Relaxed structures: Pnma Ca2Sn(100) on Fm-3m CaO(100)

1 cell of Ca2Sn(100) on 4 of CaO(100), with [010] along [001]; the film is strained by +0.6% and −4.9% in the plane and +2.7% along its normal. The learned potential PET-MAD placed the film on the substrate, for up to three pairs of terminations. DFT then relaxed up to 6 Å on each side of the interface, with the rest of the substrate held and the rest of the film rigid, and the same atoms of each slab alone.

The interface (56 Ca, 32 O and 12 Sn atoms), relaxed in r2SCAN+rVV10:
100
Lattice="3.3892 3.3892 0 -6.7783 6.7783 0 0 0 56" pbc="T T F"
O -0.001 3.386 6.89
Ca -1.694 5.081 6.859
Ca 1.696 5.081 6.859
O -3.39 6.775 6.89
O -0.001 6.775 6.89
Ca -5.083 8.47 6.859
Ca -1.694 8.47 6.859
O -3.39 10.165 6.89
O 1.694 1.694 9.235
Ca -3.388 3.388 9.225
Ca 0.001 3.388 9.225
O -1.695 5.084 9.235
O 1.694 5.084 9.235
Ca -6.778 6.777 9.225
Ca -3.389 6.777 9.225
O -1.695 8.473 9.235
O 0 0 11.617
Ca -1.695 1.695 11.617
Ca 1.695 1.695 11.617
O -3.389 3.389 11.617
O 0 3.389 11.617
Ca -5.084 5.084 11.617
Ca -1.695 5.084 11.617
O -3.389 6.778 11.617
Ca 0 0 14.013
O -1.695 1.695 14.013
O 1.695 1.695 14.013
Ca -3.389 3.389 14.013
Ca 0 3.389 14.013
O -5.084 5.084 14.013
O -1.695 5.084 14.013
Ca -3.389 6.778 14.013
O 0 0 16.41
Ca -1.695 1.695 16.41
Ca 1.695 1.695 16.41
O -3.389 3.389 16.41
O 0 3.389 16.41
Ca -5.084 5.084 16.41
Ca -1.695 5.084 16.41
O -3.389 6.778 16.41
Ca 0 0 18.806
O -1.695 1.695 18.806
O 1.695 1.695 18.806
Ca -3.389 3.389 18.806
Ca 0 3.389 18.806
O -5.084 5.084 18.806
O -1.695 5.084 18.806
Ca -3.389 6.778 18.806
Ca -1.69 1.69 21.137
O 0.006 3.383 21.168
Ca -1.72 5.108 21.197
O -3.391 6.78 21.231
O -0.006 6.783 21.212
Ca -5.057 8.445 21.196
Ca -1.698 8.476 21.233
O -3.383 10.161 21.227
O 1.695 5.082 23.337
Ca 0.015 3.374 23.461
O -1.695 8.472 23.487
Ca 3.371 3.406 23.623
Ca 0.015 6.761 23.564
O -1.652 5.039 23.776
Ca -3.398 6.786 23.815
O 1.656 1.732 23.862
Ca -1.395 4.778 26.054
Ca 1.393 1.992 26.229
Sn 1.671 5.1 27.095
Sn -3.414 6.795 27.452
Ca -0.478 7.248 28.274
Ca -3.102 9.872 29.064
Ca -0.371 3.751 29.614
Ca -3.066 6.447 30.613
Sn -0.09 6.858 31.408
Sn 1.608 1.772 31.461
Ca 2.038 4.733 32.231
Ca -5.498 5.502 33.251
Ca -1.351 4.721 33.673
Ca 1.286 2.1 34.697
Sn 1.719 5.053 35.464
Sn -3.367 6.75 35.52
Ca -0.409 7.18 36.286
Ca -3.044 9.805 37.313
Ca -0.413 3.805 37.735
Ca -3.047 6.426 38.751
Sn -0.09 6.858 39.528
Sn 1.608 1.772 39.58
Ca 2.038 4.733 40.35
Ca -5.498 5.502 41.37
Ca -1.351 4.721 41.792
Ca 1.286 2.1 42.816
Sn 1.719 5.053 43.583
Sn -3.367 6.75 43.639
Ca -0.396 7.166 44.401
Ca -3.042 9.819 45.448
Ca -0.373 3.759 45.952
Ca -2.952 6.335 46.784
Sn -0.018 6.79 47.568
Sn -5.087 8.468 47.972
Ca 1.989 4.778 48.752
Ca -2.076 8.845 49.126

The strained slab of Pnma Ca2Sn(100) alone (24 Ca and 12 Sn atoms), relaxed in r2SCAN+rVV10:
36
Lattice="3.3892 3.3892 0 -6.7783 6.7783 0 0 0 38.4" pbc="T T F"
Ca -1.366 4.736 7.619
Ca 1.335 2.034 7.989
Sn 1.638 5.12 8.793
Sn -3.427 6.798 9.151
Ca -0.505 7.265 9.921
Ca -3.081 9.842 10.765
Ca -0.408 3.78 11.29
Ca -3.065 6.438 12.305
Sn 1.608 1.764 13.137
Sn -0.089 6.849 13.084
Ca 2.039 4.724 13.907
Ca -2.108 8.882 14.927
Ca -1.35 4.713 15.349
Ca 1.286 2.091 16.373
Sn 1.72 5.044 17.14
Sn -3.366 6.741 17.196
Ca -0.408 7.172 17.962
Ca -3.043 9.796 18.989
Ca -0.412 3.796 19.411
Ca -3.046 6.417 20.427
Sn -0.089 6.849 21.203
Sn 1.608 1.764 21.256
Ca 2.039 4.724 22.026
Ca -2.108 8.882 23.046
Ca -1.35 4.713 23.468
Ca 1.286 2.091 24.492
Sn 1.72 5.044 25.259
Sn -3.366 6.741 25.315
Ca -0.396 7.157 26.077
Ca -3.042 9.81 27.124
Ca -0.372 3.751 27.628
Ca -2.951 6.327 28.46
Sn -0.017 6.781 29.244
Sn -5.086 8.46 29.648
Ca 1.99 4.77 30.428
Ca -2.075 8.836 30.802
